Relaxed surfaces of AsFeO3 (Pnma)

Miller indices refer to the conventional cell with roughly a = 5.8 Å, b = 7.5 Å, c = 5.0 Å. A slab's termination, or an adsorbate's site, needn't be the most stable one. Unless it was free, the lattice is the bulk crystal's, which may come from another functional.

A (001) slab (12 As, 12 Fe and 36 O atoms), relaxed in r2SCAN:
60
Lattice="5.7795 0 0 0 7.4846 0 0 0 28.2768" pbc="T T F"
O 4.23 4.298 7.104
O 4.232 6.93 7.103
O 0.235 1.872 7.29
As 2.039 1.873 7.448
As 3.123 5.615 7.493
Fe 5.646 0.001 8.102
Fe 5.644 3.743 8.102
O 1.866 0.466 8.559
O 1.865 3.279 8.56
O 0.345 5.614 8.74
O 3.155 5.614 9.402
O 4.646 0.551 9.677
O 4.645 3.191 9.677
Fe 2.842 3.767 10.239
Fe 2.843 7.461 10.239
As 5.762 1.872 10.361
As 0.053 5.614 10.526
O 2.565 1.872 11.138
O 1.095 4.241 11.091
O 1.096 6.986 11.091
O 5.475 1.871 12.115
O 3.979 4.258 12.156
O 3.979 6.969 12.156
As 2.932 5.614 12.749
As 2.849 1.871 12.912
Fe 5.738 3.753 12.958
Fe 5.738 7.475 12.958
O 1.789 0.515 13.608
O 1.789 3.227 13.608
O 0.276 5.614 13.703
O 3.165 5.613 14.574
O 4.679 0.515 14.669
O 4.679 3.227 14.669
Fe 2.849 3.752 15.319
Fe 2.848 7.474 15.319
As 5.739 1.871 15.365
As 0.042 5.613 15.528
O 1.09 4.258 16.121
O 1.089 6.968 16.121
O 2.585 1.871 16.162
O 5.455 1.871 17.139
O 3.985 4.241 17.186
O 3.984 6.986 17.186
As 2.943 5.613 17.75
As 2.872 1.87 17.916
Fe 5.733 3.766 18.038
Fe 5.732 7.46 18.038
O 1.755 0.551 18.6
O 1.756 3.191 18.6
O 0.265 5.612 18.875
O 3.235 5.613 19.537
O 4.755 0.463 19.717
O 4.756 3.277 19.718
Fe 2.755 0 20.175
Fe 2.757 3.741 20.175
As 4.928 1.869 20.828
As 0.234 5.612 20.783
O 3.125 1.87 20.987
O 1.343 4.296 21.173
O 1.341 6.929 21.173
